Relaxed crystal structures

Cs2NaNiF6 (C2/m), relaxed in r2SCAN+U:
{"group": "C2/m", "cell": {"a": 10.819, "b": 6.161, "c": 10.485, "beta": 107.84}, "sites": [["Cs", "4i", 0.1304, 0, 0.3838], ["Cs", "4i", 0.2788, 0, 0.8478], ["Na", "4i", 0.4013, 0, 0.2111], ["Ni", "2a", 0, 0, 0], ["Ni", "2d", 0, 0.5, 0.5], ["F", "4i", 0.1904, 0, 0.1043], ["F", "4i", 0.4018, 0, 0.6102], ["F", "8j", 0.0314, 0.2122, 0.8915], ["F", "8j", 0.108, 0.284, 0.6146]]}

Rb3Na2Ni2F12 (Cm), relaxed in r2SCAN+U:
{"group": "Cm", "cell": {"a": 10.223, "b": 5.8, "c": 10.206, "beta": 110.08}, "sites": [["Rb", "2a", 0, 0, 0], ["Rb", "2a", 0.2492, 0, 0.7417], ["Rb", "2a", 0.5069, 0, 0.4979], ["Na", "2a", 0.1291, 0, 0.372], ["Na", "2a", 0.6279, 0, 0.8787], ["Ni", "2a", 0.3759, 0, 0.1224], ["Ni", "2a", 0.881, 0, 0.6261], ["F", "2a", 0.0071, 0, 0.5151], ["F", "2a", 0.2707, 0, 0.229], ["F", "2a", 0.4795, 0, 0.0115], ["F", "2a", 0.7607, 0, 0.7479], ["F", "4b", 0.2666, 0.2158, 0.0131], ["F", "4b", 0.2722, 0.2761, 0.5176], ["F", "4b", 0.484, 0.2166, 0.2277], ["F", "4b", 0.4898, 0.2768, 0.7408]]}
